Relaxed structures from a DFT study of Ge on Cu's site at the 1/2⟨110⟩ edge dislocation in Cu (Fm-3m)

They can include metastable forms and reference structures, such as a clean host or a free molecule. Learned potentials proposed many of the starting structures, and made any amorphous part.

The defect in the dipole's cell (Cu743Ge), relaxed in PBEsol with the first 504 atoms held:
744
Lattice="39.2928 0 0 0.0652 24.6673 2.1821 0 0 8.7284" pbc="T T T"
Cu 5.089 1.185 0.643
Cu 7.713 1.241 0.63
Cu 12.999 1.242 0.629
Cu 15.63 1.194 0.639
Cu 10.354 1.254 0.627
Cu 18.799 7.198 0.646
Cu 26.096 0.787 0.714
Cu 28.706 0.751 0.716
Cu 23.487 0.863 0.704
Cu 20.872 0.974 0.684
Cu 2.47 1.083 0.664
Cu 18.251 1.096 0.66
Cu 4.413 7.314 0.707
Cu 16.393 7.328 0.745
Cu 6.801 7.376 0.841
Cu 14.007 7.36 0.882
Cu 9.194 7.347 0.952
Cu 11.606 7.337 0.968
Cu 11.69 3.262 1.247
Cu 1.09 3.043 1.344
Cu 19.637 3.057 1.338
Cu 3.714 3.163 1.313
Cu 6.355 3.248 1.277
Cu 14.358 3.248 1.267
Cu 17.007 3.177 1.303
Cu 9.016 3.266 1.251
Cu 25.071 9.005 1.345
Cu 27.552 8.967 1.328
Cu 27.433 2.8 1.384
Cu 30.016 2.782 1.385
Cu 32.599 2.797 1.386
Cu 35.184 2.846 1.381
Cu 22.25 2.94 1.364
Cu 24.846 2.852 1.379
Cu 37.776 2.931 1.367
Cu 22.6 9.085 1.366
Cu 20.147 9.207 1.397
Cu 3.089 9.328 1.43
Cu 17.708 9.346 1.448
Cu 22.742 15.31 1.433
Cu 5.526 9.432 1.498
Cu 15.269 9.433 1.52
Cu 20.303 15.45 1.482
Cu 15.375 15.643 1.532
Cu 17.848 15.568 1.511
Cu 7.921 15.679 1.546
Cu 12.893 15.679 1.548
Cu 10.399 9.442 1.607
Cu 12.832 9.444 1.587
Cu 7.966 9.455 1.571
Cu 10.407 15.689 1.554
Cu 10.356 5.27 1.825
Cu 13.034 5.269 1.841
Cu 4.961 5.233 1.935
Cu 15.742 5.24 1.909
Cu 7.671 5.276 1.856
Cu 21.044 5.02 2.031
Cu 38.989 5.01 2.039
Cu 2.3 5.124 2.001
Cu 18.425 5.138 1.986
Cu 28.745 4.833 2.072
Cu 31.298 4.831 2.073
Cu 23.625 4.925 2.056
Cu 26.189 4.862 2.068
Cu 33.853 4.858 2.071
Cu 36.414 4.918 2.061
Cu 23.883 11.112 2.106
Cu 26.346 11.054 2.075
Cu 21.429 11.22 2.137
Cu 24.061 17.325 2.143
Cu 18.982 11.357 2.171
Cu 4.266 11.46 2.203
Cu 6.72 11.522 2.248
Cu 16.533 11.468 2.212
Cu 21.652 17.459 2.234
Cu 24.803 23.457 2.235
Cu 22.181 23.559 2.213
Cu 19.561 23.681 2.189
Cu 3.9 23.779 2.171
Cu 16.947 23.789 2.17
Cu 6.506 23.856 2.16
Cu 9.114 23.892 2.158
Cu 11.727 23.894 2.159
Cu 14.338 23.862 2.16
Cu 9.175 11.532 2.286
Cu 11.625 11.528 2.291
Cu 14.078 11.518 2.26
Cu 19.193 17.585 2.266
Cu 6.636 17.729 2.274
Cu 14.188 17.732 2.275
Cu 16.699 17.677 2.273
Cu 9.154 17.755 2.276
Cu 11.671 17.755 2.277
Cu 3.779 1.138 2.835
Cu 6.399 1.22 2.817
Cu 14.316 1.224 2.814
Cu 16.941 1.15 2.831
Cu 9.031 1.251 2.81
Cu 11.678 1.251 2.809
Cu 24.998 6.94 2.784
Cu 27.512 6.899 2.781
Cu 30.03 6.886 2.78
Cu 32.547 6.896 2.782
Cu 35.064 6.934 2.784
Cu 22.495 7.017 2.787
Cu 37.572 7.008 2.784
Cu 0.765 7.115 2.794
Cu 20.02 7.13 2.805
Cu 3.209 7.248 2.841
Cu 25.143 13.148 2.826
Cu 24.791 0.82 2.893
Cu 27.4 0.765 2.898
Cu 22.18 0.915 2.877
Cu 1.16 1.023 2.858
Cu 19.562 1.036 2.854
Cu 17.591 7.269 2.869
Cu 22.69 13.235 2.871
Cu 20.244 13.369 2.907
Cu 17.794 13.494 2.938
Cu 5.608 7.36 2.953
Cu 15.2 7.36 2.996
Cu 5.47 13.57 2.965
Cu 7.936 13.607 2.993
Cu 10.403 13.612 3.007
Cu 12.869 13.604 2.997
Cu 15.334 13.572 2.97
Cu 20.692 19.578 3.042
Cu 18.099 19.684 3.009
Cu 7.864 19.8 2.985
Cu 10.417 19.815 2.985
Cu 12.971 19.803 2.987
Cu 15.529 19.76 2.993
Cu 12.81 7.347 3.118
Cu 7.995 7.365 3.088
Cu 23.334 19.458 3.099
Cu 10.399 7.336 3.155
Cu 7.683 3.263 3.444
Cu 10.353 3.264 3.428
Cu 13.026 3.259 3.437
Cu 20.946 2.996 3.534
Cu 39.077 2.984 3.539
Cu 2.4 3.104 3.512
Cu 18.324 3.12 3.504
Cu 5.032 3.214 3.477
Cu 15.685 3.222 3.467
Cu 23.833 9.04 3.537
Cu 26.311 8.982 3.518
Cu 28.795 8.958 3.506
Cu 26.14 2.821 3.565
Cu 28.725 2.787 3.567
Cu 31.308 2.786 3.568
Cu 33.891 2.817 3.567
Cu 23.549 2.892 3.555
Cu 36.479 2.884 3.558
Cu 21.371 9.142 3.562
Cu 1.87 9.259 3.587
Cu 18.926 9.278 3.602
Cu 4.307 9.389 3.643
Cu 23.96 15.253 3.582
Cu 21.523 15.38 3.643
Cu 14.05 9.445 3.74
Cu 16.489 9.4 3.664
Cu 6.747 9.452 3.719
Cu 19.077 15.513 3.68
Cu 16.613 15.611 3.704
Cu 6.678 15.664 3.721
Cu 9.164 15.687 3.733
Cu 11.65 15.686 3.735
Cu 14.135 15.665 3.723
Cu 22.108 21.536 3.732
Cu 19.487 21.659 3.703
Cu 6.545 21.821 3.673
Cu 14.296 21.827 3.674
Cu 16.885 21.76 3.683
Cu 9.128 21.856 3.671
Cu 11.711 21.858 3.672
Cu 9.183 9.448 3.778
Cu 11.615 9.441 3.786
Cu 24.745 21.429 3.769
Cu 9.018 5.274 4.016
Cu 11.693 5.269 4.009
Cu 17.093 5.196 4.133
Cu 6.315 5.265 4.074
Cu 14.385 5.262 4.051
Cu 24.909 4.889 4.246
Cu 35.132 4.884 4.25
Cu 22.338 4.968 4.228
Cu 37.699 4.961 4.234
Cu 0.993 5.065 4.204
Cu 19.741 5.077 4.194
Cu 3.622 5.183 4.154
Cu 27.468 4.844 4.253
Cu 30.021 4.828 4.255
Cu 32.575 4.841 4.255
Cu 25.114 11.077 4.273
Cu 22.654 11.16 4.304
Cu 20.205 11.288 4.336
Cu 5.203 23.822 4.347
Cu 15.642 23.831 4.346
Cu 7.809 23.879 4.34
Cu 10.42 23.897 4.341
Cu 13.033 23.882 4.341
Cu 17.758 11.419 4.373
Cu 5.492 11.499 4.407
Cu 15.305 11.501 4.418
Cu 22.862 17.388 4.38
Cu 20.428 17.526 4.438
Cu 26.115 23.425 4.424
Cu 23.492 23.503 4.407
Cu 20.87 23.62 4.383
Cu 18.253 23.739 4.361
Cu 7.948 11.531 4.452
Cu 10.4 11.53 4.475
Cu 12.851 11.526 4.461
Cu 17.949 17.636 4.453
Cu 7.895 17.745 4.457
Cu 12.93 17.747 4.459
Cu 15.445 17.709 4.456
Cu 10.413 17.758 4.459
Cu 20.872 0.974 5.048
Cu 2.47 1.083 5.029
Cu 18.251 1.096 5.024
Cu 5.089 1.185 5.007
Cu 7.713 1.241 4.994
Cu 12.999 1.242 4.993
Cu 15.63 1.194 5.003
Cu 10.354 1.254 4.991
Cu 26.254 6.915 4.964
Cu 28.771 6.889 4.962
Cu 31.288 6.888 4.963
Cu 33.806 6.911 4.966
Cu 23.744 6.974 4.967
Cu 36.32 6.966 4.966
Cu 21.253 7.069 4.975
Cu 38.819 7.058 4.969
Cu 1.993 7.179 4.992
Cu 18.799 7.198 5.011
Cu 23.916 13.183 5.031
Cu 26.096 0.787 5.079
Cu 28.706 0.751 5.08
Cu 23.487 0.863 5.068
Cu 4.413 7.314 5.071
Cu 16.393 7.328 5.109
Cu 21.467 13.3 5.072
Cu 19.02 13.436 5.105
Cu 16.565 13.54 5.136
Cu 6.801 7.376 5.206
Cu 14.007 7.36 5.246
Cu 6.703 13.594 5.162
Cu 9.17 13.612 5.185
Cu 11.636 13.61 5.187
Cu 14.101 13.593 5.167
Cu 22.005 19.517 5.248
Cu 19.391 19.634 5.205
Cu 16.812 19.727 5.182
Cu 6.586 19.781 5.169
Cu 9.141 19.811 5.166
Cu 11.694 19.812 5.167
Cu 14.249 19.785 5.171
Cu 9.194 7.347 5.316
Cu 11.606 7.337 5.332
Cu 24.681 19.411 5.322
Cu 6.355 3.248 5.641
Cu 14.358 3.248 5.632
Cu 9.016 3.266 5.615
Cu 11.69 3.262 5.612
Cu 27.433 2.8 5.749
Cu 35.184 2.846 5.746
Cu 22.25 2.94 5.728
Cu 24.846 2.852 5.743
Cu 37.776 2.931 5.731
Cu 1.09 3.043 5.708
Cu 19.637 3.057 5.702
Cu 3.714 3.163 5.677
Cu 17.007 3.177 5.668
Cu 25.071 9.005 5.709
Cu 27.552 8.967 5.693
Cu 22.6 9.085 5.73
Cu 30.016 2.782 5.75
Cu 32.599 2.797 5.75
Cu 20.147 9.207 5.761
Cu 3.089 9.328 5.794
Cu 17.708 9.346 5.812
Cu 22.742 15.31 5.798
Cu 20.303 15.45 5.846
Cu 5.526 9.432 5.862
Cu 15.269 9.433 5.884
Cu 7.966 9.455 5.936
Cu 15.375 15.643 5.896
Cu 17.848 15.568 5.875
Cu 7.921 15.679 5.91
Cu 10.407 15.689 5.918
Cu 12.893 15.679 5.912
Cu 23.424 21.477 5.933
Cu 20.795 21.598 5.898
Cu 18.184 21.713 5.874
Cu 5.251 21.791 5.859
Cu 7.837 21.843 5.854
Cu 13.003 21.847 5.855
Cu 15.589 21.798 5.86
Cu 10.42 21.861 5.854
Cu 10.399 9.442 5.971
Cu 12.832 9.444 5.951
Cu 7.671 5.276 6.22
Cu 10.356 5.27 6.189
Cu 13.034 5.268 6.205
Cu 18.425 5.138 6.35
Cu 4.961 5.233 6.299
Cu 15.742 5.24 6.273
Cu 28.745 4.833 6.436
Cu 31.298 4.831 6.437
Cu 23.625 4.925 6.421
Cu 26.189 4.862 6.432
Cu 33.853 4.858 6.435
Cu 36.414 4.918 6.425
Cu 21.044 5.02 6.395
Cu 38.989 5.01 6.403
Cu 2.3 5.124 6.365
Cu 26.346 11.054 6.439
Cu 23.883 11.112 6.471
Cu 21.429 11.22 6.501
Cu 18.982 11.357 6.535
Cu 24.061 17.325 6.507
Cu 3.9 23.779 6.536
Cu 16.947 23.789 6.534
Cu 6.506 23.856 6.524
Cu 9.114 23.892 6.523
Cu 11.727 23.894 6.523
Cu 14.338 23.862 6.525
Cu 4.266 11.46 6.567
Cu 6.72 11.522 6.612
Cu 9.175 11.532 6.65
Cu 14.078 11.518 6.624
Cu 16.533 11.468 6.577
Cu 21.652 17.459 6.599
Cu 19.193 17.585 6.631
Cu 6.636 17.729 6.638
Cu 14.188 17.732 6.639
Cu 16.699 17.677 6.637
Cu 9.154 17.755 6.641
Cu 11.671 17.755 6.642
Cu 24.803 23.457 6.599
Cu 22.181 23.559 6.577
Cu 19.561 23.681 6.553
Cu 11.625 11.528 6.655
Cu 24.998 6.94 7.148
Cu 27.512 6.899 7.145
Cu 30.03 6.886 7.144
Cu 32.547 6.896 7.146
Cu 35.064 6.934 7.148
Cu 37.572 7.008 7.148
Cu 22.18 0.915 7.241
Cu 1.16 1.023 7.222
Cu 19.562 1.036 7.218
Cu 3.779 1.138 7.199
Cu 6.399 1.22 7.181
Cu 14.316 1.224 7.178
Cu 16.941 1.15 7.195
Cu 9.031 1.251 7.173
Cu 11.678 1.251 7.173
Cu 22.495 7.017 7.151
Cu 0.765 7.115 7.157
Cu 20.02 7.13 7.168
Cu 3.209 7.248 7.204
Cu 17.591 7.269 7.233
Cu 25.143 13.148 7.19
Cu 22.69 13.235 7.235
Cu 24.791 0.82 7.256
Cu 27.4 0.765 7.262
Cu 5.608 7.36 7.316
Cu 20.244 13.369 7.271
Cu 17.794 13.494 7.303
Cu 5.47 13.57 7.33
Cu 15.334 13.572 7.334
Cu 7.864 19.8 7.349
Cu 10.417 19.815 7.349
Cu 15.2 7.36 7.36
Cu 7.936 13.607 7.357
Cu 10.403 13.612 7.371
Cu 12.869 13.604 7.362
Cu 20.692 19.578 7.406
Cu 18.099 19.684 7.374
Cu 12.971 19.803 7.351
Cu 15.529 19.76 7.357
Cu 10.399 7.336 7.519
Cu 12.809 7.347 7.482
Cu 7.995 7.365 7.452
Cu 23.334 19.458 7.463
Cu 5.032 3.214 7.841
Cu 15.685 3.222 7.83
Cu 7.683 3.263 7.808
Cu 10.353 3.264 7.792
Cu 13.026 3.259 7.801
Cu 26.14 2.821 7.929
Cu 28.725 2.787 7.931
Cu 31.308 2.786 7.932
Cu 33.891 2.817 7.931
Cu 23.549 2.892 7.919
Cu 36.479 2.884 7.921
Cu 20.946 2.996 7.898
Cu 39.077 2.984 7.902
Cu 2.4 3.104 7.875
Cu 18.324 3.12 7.868
Cu 23.833 9.04 7.901
Cu 26.311 8.982 7.882
Cu 28.795 8.958 7.869
Cu 21.371 9.142 7.926
Cu 23.96 15.253 7.947
Cu 1.87 9.259 7.951
Cu 18.926 9.278 7.965
Cu 4.307 9.389 8.007
Cu 16.489 9.4 8.028
Cu 21.523 15.379 8.007
Cu 19.077 15.513 8.045
Cu 6.545 21.821 8.037
Cu 14.296 21.827 8.038
Cu 16.885 21.76 8.048
Cu 9.128 21.856 8.036
Cu 11.711 21.858 8.036
Cu 9.183 9.448 8.142
Cu 14.05 9.445 8.104
Cu 6.747 9.452 8.083
Cu 16.613 15.611 8.069
Cu 6.678 15.664 8.086
Cu 9.164 15.687 8.098
Cu 11.65 15.686 8.099
Cu 14.135 15.665 8.088
Cu 24.745 21.429 8.134
Cu 22.108 21.536 8.097
Cu 19.487 21.659 8.067
Cu 11.615 9.441 8.15
Cu 6.315 5.265 8.438
Cu 9.018 5.274 8.38
Cu 11.693 5.269 8.373
Cu 14.385 5.262 8.414
Cu 3.622 5.183 8.518
Cu 17.093 5.196 8.497
Cu 27.468 4.844 8.616
Cu 30.021 4.828 8.618
Cu 32.575 4.841 8.619
Cu 24.909 4.889 8.609
Cu 35.132 4.884 8.613
Cu 22.338 4.968 8.592
Cu 37.699 4.961 8.597
Cu 0.993 5.065 8.568
Cu 19.741 5.077 8.558
Cu 25.114 11.077 8.637
Cu 22.654 11.16 8.668
Cu 20.205 11.288 8.699
Cu 17.758 11.419 8.737
Cu 22.862 17.388 8.744
Cu 20.87 23.62 8.748
Cu 18.253 23.739 8.725
Cu 5.203 23.822 8.711
Cu 15.642 23.831 8.711
Cu 7.809 23.879 8.705
Cu 10.42 23.897 8.706
Cu 13.033 23.882 8.706
Cu 5.492 11.499 8.771
Cu 7.948 11.531 8.816
Cu 10.4 11.53 8.839
Cu 12.851 11.526 8.825
Cu 15.305 11.501 8.782
Cu 20.428 17.526 8.803
Cu 17.949 17.636 8.818
Cu 7.895 17.745 8.822
Cu 12.93 17.747 8.823
Cu 15.445 17.709 8.821
Cu 10.413 17.758 8.824
Cu 26.115 23.425 8.789
Cu 23.492 23.503 8.771
Cu 26.254 6.915 9.328
Cu 28.771 6.889 9.326
Cu 31.288 6.888 9.327
Cu 33.806 6.911 9.329
Cu 23.744 6.974 9.331
Cu 36.32 6.966 9.33
Cu 21.253 7.069 9.338
Cu 38.819 7.058 9.332
Cu 1.993 7.179 9.356
Cu 23.916 13.183 9.396
Cu 21.467 13.3 9.436
Cu 19.02 13.436 9.47
Cu 16.565 13.54 9.501
Cu 6.703 13.594 9.527
Cu 9.17 13.612 9.549
Cu 14.101 13.593 9.532
Cu 16.812 19.727 9.546
Cu 6.586 19.781 9.534
Cu 9.141 19.811 9.531
Cu 11.694 19.812 9.532
Cu 14.249 19.785 9.536
Cu 11.636 13.61 9.552
Cu 22.005 19.517 9.613
Cu 19.391 19.634 9.57
Cu 24.681 19.411 9.687
Cu 18.184 21.713 10.239
Cu 5.251 21.791 10.224
Cu 7.837 21.843 10.218
Cu 13.003 21.847 10.22
Cu 15.589 21.798 10.224
Cu 10.42 21.861 10.219
Cu 23.424 21.477 10.297
Cu 20.795 21.598 10.263
Cu 31.32 0.751 0.716
Cu 33.927 0.783 0.716
Cu 36.533 0.856 0.705
Cu 39.144 0.963 0.686
Cu 30.038 8.955 1.321
Cu 32.524 8.961 1.328
Cu 35.008 8.994 1.343
Cu 37.483 9.072 1.36
Cu 0.648 9.191 1.385
Cu 25.179 15.216 1.362
Cu 34.925 15.183 1.382
Cu 37.375 15.29 1.444
Cu 0.515 15.44 1.482
Cu 2.968 15.559 1.511
Cu 5.438 15.641 1.53
Cu 28.843 17.306 1.913
Cu 31.253 17.302 1.917
Cu 26.446 17.282 2.006
Cu 33.654 17.27 2.023
Cu 28.811 11.034 2.052
Cu 31.278 11.031 2.053
Cu 33.745 11.043 2.075
Cu 36.209 11.098 2.103
Cu 38.664 11.205 2.131
Cu 1.819 11.341 2.163
Cu 36.061 17.316 2.166
Cu 38.47 17.451 2.24
Cu 27.429 23.406 2.247
Cu 32.716 23.403 2.244
Cu 35.341 23.453 2.231
Cu 37.962 23.551 2.213
Cu 1.288 23.671 2.191
Cu 1.635 17.577 2.269
Cu 4.128 17.671 2.273
Cu 30.07 23.396 2.251
Cu 27.597 13.119 2.78
Cu 30.048 13.114 2.761
Cu 32.5 13.11 2.784
Cu 34.956 13.132 2.832
Cu 30.012 0.748 2.898
Cu 32.624 0.761 2.899
Cu 35.23 0.813 2.893
Cu 37.837 0.905 2.878
Cu 37.408 13.219 2.872
Cu 0.561 13.356 2.903
Cu 3.011 13.483 2.935
Cu 0.152 19.57 3.043
Cu 2.74 19.676 3.01
Cu 5.307 19.754 2.992
Cu 36.807 19.455 3.095
Cu 26.037 19.384 3.181
Cu 28.728 19.375 3.227
Cu 31.394 19.373 3.231
Cu 34.088 19.383 3.186
Cu 31.281 8.955 3.505
Cu 33.767 8.974 3.517
Cu 36.247 9.029 3.533
Cu 26.399 15.2 3.506
Cu 28.833 15.202 3.453
Cu 31.264 15.198 3.459
Cu 33.702 15.188 3.516
Cu 38.714 9.127 3.553
Cu 36.147 15.24 3.589
Cu 38.586 15.369 3.646
Cu 1.738 15.503 3.679
Cu 4.2 15.605 3.703
Cu 38.033 21.529 3.731
Cu 1.358 21.65 3.704
Cu 3.957 21.752 3.684
Cu 27.399 21.387 3.802
Cu 30.066 21.384 3.814
Cu 32.735 21.385 3.797
Cu 35.394 21.423 3.761
Cu 27.642 17.294 4.131
Cu 30.05 17.308 4.084
Cu 32.459 17.287 4.133
Cu 27.578 11.041 4.243
Cu 30.044 11.03 4.231
Cu 32.51 11.033 4.244
Cu 34.977 11.064 4.272
Cu 37.439 11.144 4.3
Cu 0.596 11.271 4.327
Cu 25.254 17.288 4.258
Cu 34.854 17.278 4.259
Cu 3.042 11.405 4.364
Cu 37.254 17.38 4.382
Cu 0.399 17.516 4.44
Cu 28.749 23.396 4.432
Cu 31.396 23.395 4.43
Cu 34.031 23.419 4.422
Cu 36.651 23.496 4.404
Cu 39.271 23.61 4.384
Cu 2.595 23.728 4.363
Cu 2.877 17.627 4.454
Cu 5.381 17.704 4.455
Cu 28.822 13.115 4.948
Cu 31.272 13.111 4.949
Cu 26.37 13.128 4.983
Cu 33.726 13.115 4.987
Cu 36.184 13.168 5.033
Cu 31.319 0.751 5.08
Cu 33.927 0.784 5.079
Cu 36.533 0.856 5.069
Cu 39.144 0.962 5.051
Cu 38.634 13.284 5.068
Cu 1.787 13.422 5.101
Cu 4.24 13.533 5.132
Cu 38.132 19.507 5.242
Cu 1.448 19.624 5.206
Cu 4.024 19.719 5.181
Cu 35.455 19.406 5.313
Cu 27.387 19.376 5.393
Cu 30.059 19.376 5.413
Cu 32.733 19.375 5.392
Cu 30.046 15.202 5.629
Cu 30.038 8.954 5.686
Cu 32.524 8.961 5.692
Cu 35.008 8.996 5.707
Cu 37.483 9.072 5.724
Cu 0.648 9.19 5.749
Cu 25.179 15.216 5.726
Cu 27.616 15.199 5.655
Cu 32.48 15.188 5.661
Cu 34.924 15.194 5.726
Cu 37.369 15.295 5.798
Cu 0.516 15.436 5.846
Cu 2.968 15.558 5.874
Cu 5.439 15.64 5.894
Cu 36.714 21.472 5.925
Cu 39.343 21.589 5.898
Cu 2.659 21.704 5.875
Cu 26.069 21.399 5.969
Cu 28.732 21.384 5.993
Cu 31.402 21.383 5.99
Cu 34.069 21.393 5.962
Cu 28.844 17.306 6.277
Cu 31.256 17.301 6.277
Cu 28.811 11.034 6.416
Cu 31.277 11.03 6.416
Cu 33.744 11.043 6.439
Cu 26.447 17.282 6.371
Cu 33.652 17.274 6.351
Cu 36.209 11.097 6.468
Cu 38.666 11.204 6.494
Cu 1.819 11.34 6.527
Cu 36.06 17.315 6.493
Cu 38.471 17.447 6.598
Cu 1.634 17.574 6.632
Cu 4.127 17.67 6.637
Cu 27.43 23.405 6.611
Cu 30.073 23.393 6.613
Cu 32.716 23.402 6.609
Cu 35.341 23.452 6.597
Cu 37.96 23.55 6.576
Cu 1.287 23.67 6.555
Cu 27.596 13.119 7.144
Cu 30.046 13.113 7.125
Cu 32.497 13.107 7.146
Cu 37.837 0.906 7.243
Cu 34.956 13.13 7.192
Cu 37.411 13.218 7.233
Cu 30.012 0.748 7.263
Cu 32.624 0.763 7.263
Cu 35.23 0.815 7.258
Cu 0.564 13.354 7.267
Cu 3.012 13.483 7.299
Cu 36.825 19.466 7.445
Cu 0.149 19.567 7.404
Cu 2.738 19.675 7.374
Cu 5.306 19.754 7.356
Cu 26.035 19.384 7.545
Cu 34.076 19.397 7.537
Cu 28.726 19.376 7.592
Cu 31.386 19.376 7.589
Cu 28.832 15.202 7.818
Cu 31.261 15.196 7.819
Cu 31.281 8.955 7.869
Cu 33.767 8.973 7.881
Cu 36.248 9.027 7.897
Cu 38.715 9.127 7.916
Cu 26.399 15.2 7.869
Cu 33.695 15.17 7.874
Cu 36.154 15.225 7.949
Cu 38.59 15.365 8.007
Cu 1.74 15.502 8.044
Cu 3.956 21.751 8.048
Cu 4.201 15.605 8.067
Cu 35.395 21.425 8.128
Cu 38.033 21.532 8.096
Cu 1.356 21.648 8.068
Cu 27.398 21.387 8.166
Cu 30.065 21.385 8.177
Cu 32.734 21.386 8.164
Cu 30.052 17.31 8.447
Cu 27.644 17.294 8.495
Cu 32.453 17.289 8.496
Cu 27.579 11.041 8.608
Cu 30.044 11.031 8.595
Cu 32.511 11.032 8.608
Cu 34.978 11.059 8.636
Cu 25.255 17.288 8.622
Ge 34.859 17.292 8.622
Cu 37.438 11.144 8.663
Cu 0.596 11.271 8.692
Cu 3.041 11.406 8.729
Cu 37.27 17.381 8.749
Cu 39.272 23.61 8.748
Cu 2.594 23.727 8.727
Cu 0.4 17.517 8.806
Cu 2.877 17.627 8.818
Cu 5.381 17.705 8.819
Cu 28.748 23.397 8.796
Cu 31.395 23.396 8.794
Cu 34.03 23.423 8.786
Cu 36.651 23.498 8.769
Cu 26.37 13.128 9.348
Cu 28.823 13.116 9.312
Cu 31.273 13.11 9.313
Cu 33.727 13.11 9.351
Cu 36.184 13.165 9.396
Cu 38.633 13.283 9.433
Cu 1.785 13.423 9.466
Cu 4.239 13.533 9.497
Cu 4.025 19.719 9.545
Cu 38.136 19.512 9.612
Cu 1.45 19.625 9.57
Cu 35.459 19.423 9.692
Cu 27.387 19.376 9.757
Cu 30.06 19.376 9.78
Cu 32.71 19.386 9.771
Cu 27.616 15.199 10.02
Cu 30.047 15.203 9.994
Cu 32.475 15.182 10.031
Cu 2.659 21.704 10.239
Cu 26.069 21.399 10.334
Cu 34.066 21.395 10.328
Cu 36.718 21.474 10.293
Cu 39.346 21.591 10.264
Cu 28.731 21.385 10.357
Cu 31.394 21.39 10.358
